Relaxed structures: Fm-3m BaS(100) on F-43m InSb(110)

3 cells of BaS(100) on 2 of InSb(110), with [011] along [1-10]; the film is strained by +2.2% and −3.7% in the plane and +0.5% along its normal. The learned potential PET-MAD placed the film on the substrate, for up to three pairs of terminations. DFT then relaxed up to 6 Å on each side of the interface, with the rest of the substrate held and the rest of the film rigid, and the same atoms of each slab alone.

The interface (18 Ba, 20 In, 18 S and 20 Sb atoms), relaxed in r2SCAN+rVV10:
76
Lattice="4.6157 0 0 0 13.055 0 0 0 53.76" pbc="T T F"
Sb 0 5.098 6.769
Sb 0 11.625 6.769
In 2.305 3.734 7.586
In 2.305 10.262 7.586
In 0.006 6.472 9.27
In 0.006 13 9.27
Sb 2.314 1.583 9.364
Sb 2.314 8.11 9.364
In 2.308 3.264 11.638
Sb 0 4.896 11.638
In 2.308 9.791 11.638
Sb 0 11.423 11.638
In 0 0 13.946
Sb 2.308 1.632 13.946
In 0 6.528 13.946
Sb 2.308 8.159 13.946
In 2.308 3.264 16.254
Sb 0 4.896 16.254
In 2.308 9.791 16.254
Sb 0 11.423 16.254
In 0 0 18.562
Sb 2.308 1.632 18.562
In 0 6.528 18.562
Sb 2.308 8.159 18.562
In 2.308 3.264 20.87
Sb 0 4.896 20.87
In 2.308 9.791 20.87
Sb 0 11.423 20.87
In 0 0 23.177
Sb 2.308 1.632 23.177
In 0 6.528 23.177
Sb 2.308 8.159 23.177
Sb 4.605 11.361 25.417
In 2.3 3.34 25.462
In 2.297 9.752 25.454
Sb 4.609 4.985 25.634
In 4.603 0.452 27.163
Sb 2.3 8.413 27.836
Sb 2.296 1.813 27.909
In 4.607 6.803 27.961
S 4.6 6.136 30.537
Ba 2.291 3.883 30.878
Ba 2.291 12.699 31.024
Ba 2.288 8.451 31.145
S 4.599 1.809 31.189
S 4.598 10.546 31.195
S 2.29 4.067 34.135
Ba 4.598 1.837 34.232
Ba 4.597 6.17 34.221
S 2.29 12.721 34.244
S 2.29 8.316 34.261
Ba 4.598 10.572 34.271
S 4.598 1.838 37.435
Ba 2.29 4.014 37.435
S 4.598 6.19 37.435
Ba 2.29 8.366 37.435
S 4.598 10.541 37.435
Ba 2.29 12.717 37.435
Ba 4.598 1.838 40.645
S 2.29 4.014 40.645
Ba 4.598 6.19 40.645
S 2.29 8.366 40.645
Ba 4.598 10.541 40.645
S 2.29 12.717 40.645
S 4.599 1.844 43.869
Ba 2.293 4.019 43.86
S 4.599 6.196 43.869
Ba 2.293 8.37 43.86
S 4.599 10.548 43.869
Ba 2.293 12.722 43.86
Ba 4.6 1.839 47.006
S 2.292 4.016 46.997
Ba 4.6 6.191 47.006
S 2.292 8.368 46.997
Ba 4.6 10.542 47.006
S 2.292 12.719 46.997

The strained slab of Fm-3m BaS(100) alone (18 Ba and 18 S atoms), relaxed in r2SCAN+rVV10:
36
Lattice="4.6157 0 0 0 13.055 0 0 0 30.24" pbc="T T F"
S 4.598 1.84 7.161
Ba 2.288 4.013 7.155
S 4.598 6.192 7.163
Ba 2.29 8.365 7.152
S 4.6 10.544 7.161
Ba 2.296 12.717 7.152
Ba 4.594 1.84 10.298
S 2.287 4.016 10.294
Ba 4.596 6.192 10.299
S 2.286 8.368 10.29
Ba 4.595 10.542 10.299
S 2.287 12.721 10.292
S 4.596 1.837 13.517
Ba 2.289 4.013 13.517
S 4.596 6.189 13.517
Ba 2.289 8.365 13.517
S 4.596 10.541 13.517
Ba 2.289 12.716 13.517
Ba 4.596 1.837 16.726
S 2.289 4.013 16.726
Ba 4.596 6.189 16.726
S 2.289 8.365 16.726
Ba 4.596 10.541 16.726
S 2.289 12.716 16.726
Ba 2.292 4.018 19.942
Ba 2.292 8.37 19.942
Ba 2.292 12.721 19.942
S 4.598 1.844 19.95
S 4.598 6.195 19.95
S 4.598 10.547 19.95
Ba 4.599 1.838 23.088
S 2.291 4.015 23.079
Ba 4.599 6.19 23.088
S 2.291 8.367 23.079
Ba 4.599 10.542 23.088
S 2.291 12.719 23.079
